Relaxed crystal structures

KReO4 (I41/a), relaxed in HSE06:
{"group": "I4_1/a", "origin": 2, "cell": {"a": 5.791, "c": 12.748}, "sites": [["K", "4b", 0, 0.25, 0.625], ["Re", "4a", 0, 0.25, 0.125], ["O", "16f", 0.1156, 0.0348, 0.2018]]}

K2Ge2O5 (P-43m), relaxed in r2SCAN:
{"group": "P-43m", "cell": {"a": 6.994}, "sites": [["K", "1a", 0, 0, 0], ["K", "3d", 0.5, 0, 0], ["Ge", "4e", 0.3465, 0.3465, 0.3465], ["O", "4e", 0.2064, 0.2064, 0.2064], ["O", "6g", 0.2124, 0.5, 0.5]]}

K2Ge2O5 (R3), relaxed in r2SCAN:
{"group": "R3", "cell": {"a": 9.636, "c": 12.141}, "sites": [["K", "3a", 0, 0, 0.508], ["K", "9b", 0.5517, 0.5485, 0.021], ["Ge", "3a", 0, 0, 0.1624], ["Ge", "9b", 0.2048, 0.1481, 0.9569], ["O", "3a", 0, 0, 0.302], ["O", "9b", 0.3972, 0.2585, 0.9149], ["O", "9b", 0.189, 0.1384, 0.1032], ["O", "9b", 0.8086, 0.863, 0.9113]]}

K2Ge2O5 (P1), relaxed in r2SCAN:
{"group": "P1", "cell": {"a": 6.68, "b": 6.657, "c": 7.059, "alpha": 87.71, "beta": 88.69, "gamma": 90.18}, "sites": [["K", "1a", 0, 0, 0], ["K", "1a", 0.4897, 1.009, 0.9111], ["K", "1a", 0.9321, 0.4876, 0.0958], ["K", "1a", -0.0164, 1.0031, 0.5016], ["Ge", "1a", 0.3773, 0.3142, 0.3409], ["Ge", "1a", 0.5806, 0.7271, 0.3546], ["Ge", "1a", 0.6794, 0.3965, 0.6511], ["Ge", "1a", 0.267, 0.5973, 0.6613], ["O", "1a", 0.2555, 0.1586, 0.1988], ["O", "1a", 0.7101, 0.8911, 0.2094], ["O", "1a", 0.8315, 0.2601, 0.7946], ["O", "1a", 0.1023, 0.7114, 0.806], ["O", "1a", 0.7633, 0.6074, 0.5068], ["O", "1a", 0.1904, 0.4115, 0.5017], ["O", "1a", 0.3806, 0.7954, 0.5103], ["O", "1a", 0.5748, 0.2243, 0.4886], ["O", "1a", 0.4699, 0.484, 0.7851], ["O", "1a", 0.4855, 0.5291, 0.2185]]}

KPaO3 (Fd-3m), relaxed in r2SCAN:
{"group": "Fd-3m", "origin": 2, "cell": {"a": 11.438}, "sites": [["K", "16d", 0.5, 0.5, 0.5], ["Pa", "16c", 0, 0, 0], ["O", "48f", 0.3214, 0.125, 0.125]]}

KTeO3 (Ima2), relaxed in r2SCAN:
{"group": "Ima2", "cell": {"a": 7.563, "b": 7.609, "c": 10.751}, "sites": [["K", "4a", 0, 0.5, 0], ["K", "4b", 0.25, 0.7665, 0.2411], ["Te", "4a", 0, 0, -0.0168], ["Te", "4b", 0.25, 0.2461, 0.2348], ["O", "4b", 0.25, 0.9138, -0.0175], ["O", "4b", 0.25, 0.4588, 0.1596], ["O", "8c", 0.0429, 0.1725, 0.1096], ["O", "8c", 0.0482, 0.1803, 0.8616]]}

KTaO3 (Ima2), relaxed in r2SCAN:
{"group": "Ima2", "cell": {"a": 7.445, "b": 8.815, "c": 9.46}, "sites": [["K", "4a", 0, 0.5, 0], ["K", "4b", 0.25, 0.708, 0.3177], ["Ta", "4a", 0, 0, 1.0989], ["Ta", "4b", 0.25, 0.294, 0.311], ["O", "4b", 0.25, 0.9195, 1.0985], ["O", "4b", 0.25, 0.4442, 0.181], ["O", "8c", 0.0692, 0.1457, 0.2505], ["O", "8c", 0.0696, 0.1487, 0.9518]]}

KNbO3 (Ima2), relaxed in r2SCAN:
{"group": "Ima2", "cell": {"a": 7.486, "b": 10.639, "c": 7.499}, "sites": [["K", "4a", 0, 0.5, 0], ["K", "4b", 0.25, 0.7473, 0.2512], ["Nb", "4a", 0, 0, 0.0173], ["Nb", "4b", 0.25, 0.2636, 0.247], ["O", "4b", 0.25, 0.9374, 0.0015], ["O", "4b", 0.25, 0.3131, -0.0002], ["O", "8c", 0.0609, 0.1252, 0.1897], ["O", "8c", 0.0611, 0.1243, 0.811]]}

KNbO3 (Ima2), relaxed in r2SCAN:
{"group": "Ima2", "cell": {"a": 7.457, "b": 8.792, "c": 9.486}, "sites": [["K", "4a", 0, 0.5, 0], ["K", "4b", 0.25, 0.7091, 0.3196], ["Nb", "4a", 0, 0, 0.0987], ["Nb", "4b", 0.25, 0.2941, 0.3108], ["O", "4b", 0.25, 0.9195, 0.0995], ["O", "4b", 0.25, 0.445, 0.1825], ["O", "8c", 0.0693, 0.1458, 0.2518], ["O", "8c", 0.0705, 0.1493, 0.9537]]}
